Relaxed structures: Hg0.6875Cd0.3125Te/Cd0.875Mg0.125Te on CdTe(001)

Each layer is strained to the substrate's lattice, and an alloy is one quasirandom cell.

A superlattice of the two layers (Cd27Hg18Mg3Te48), relaxed in r2SCAN:
96
Lattice="9.232 0 0 0 9.232 0 0 0 39.1388" pbc="T T T"
Hg 0 0 0.807
Cd 4.614 0 0.818
Hg 0.001 4.614 0.812
Hg 4.615 4.615 0.818
Te 2.307 0 2.448
Te 6.923 0 2.446
Te 2.306 4.614 2.452
Te 6.926 4.614 2.45
Hg 2.307 2.306 4.09
Hg 6.925 2.306 4.089
Hg 2.308 6.924 4.088
Hg 6.924 6.924 4.086
Te 0 2.307 5.727
Te 4.617 2.307 5.73
Te -0.001 6.924 5.724
Te 4.616 6.919 5.728
Hg 0.001 4.615 7.361
Cd 4.619 4.612 7.363
Hg 0 9.231 7.361
Hg 4.617 9.229 7.363
Te 6.926 -0.001 9.007
Te 2.313 4.619 8.998
Te 6.92 4.616 9.003
Te 2.308 9.226 9.001
Hg 2.311 2.306 10.634
Cd 6.925 2.31 10.632
Cd 2.309 6.92 10.637
Cd 6.923 6.921 10.635
Te 4.623 2.302 12.271
Te 9.23 2.306 12.266
Te 0 6.926 12.262
Te 4.616 6.931 12.266
Hg -0.001 0 13.912
Hg 0.001 4.616 13.903
Hg 4.617 4.616 13.905
Cd 4.615 9.231 13.908
Te 2.313 0.001 15.544
Te 6.917 0.001 15.546
Te 2.309 4.616 15.537
Te 6.925 4.616 15.54
Hg 2.314 2.311 17.18
Hg 6.918 2.311 17.182
Hg 2.315 6.922 17.176
Hg 6.918 6.922 17.179
Te 0.001 2.311 18.813
Te 4.615 2.337 18.838
Te 0.001 6.923 18.812
Te 4.615 6.897 18.837
Cd 0.001 0 20.435
Cd 4.616 0 20.427
Cd 0 4.618 20.444
Mg 4.614 4.617 20.436
Te 2.337 4.614 22.04
Te 6.893 4.615 22.036
Te 2.309 0.003 22.065
Te 6.923 0.002 22.061
Cd 2.309 2.315 23.692
Cd 6.923 2.315 23.685
Cd 2.309 6.918 23.684
Cd 6.923 6.917 23.681
Te 4.619 2.309 25.324
Te 9.228 2.311 25.319
Te 4.617 6.925 25.316
Te 9.231 6.923 25.311
Cd 9.224 4.619 26.95
Cd 9.225 9.231 26.95
Cd 4.624 -0.001 26.951
Cd 4.624 4.619 26.95
Te 2.31 -0.001 28.575
Te 2.308 4.617 28.569
Te 6.924 4.648 28.595
Te 6.923 9.206 28.598
Cd 2.315 2.31 30.201
Cd 6.916 2.312 30.192
Cd 2.315 6.922 30.208
Mg 6.915 6.926 30.197
Te 4.617 2.339 31.843
Te 9.23 2.31 31.818
Te 4.647 6.893 31.816
Te 9.201 6.923 31.79
Mg 4.614 4.626 33.435
Cd 9.227 4.625 33.442
Cd 4.618 9.225 33.423
Cd 9.23 9.224 33.432
Te 2.334 4.619 35.033
Te 6.891 4.617 35.039
Te 2.309 9.228 35.055
Te 6.922 9.231 35.064
Cd 2.311 2.315 36.676
Cd 6.919 2.316 36.683
Cd 2.311 6.916 36.683
Cd 6.919 6.916 36.686
Te 0.002 2.311 38.302
Te 4.613 2.301 38.316
Te 0 6.92 38.305
Te 4.614 6.93 38.32
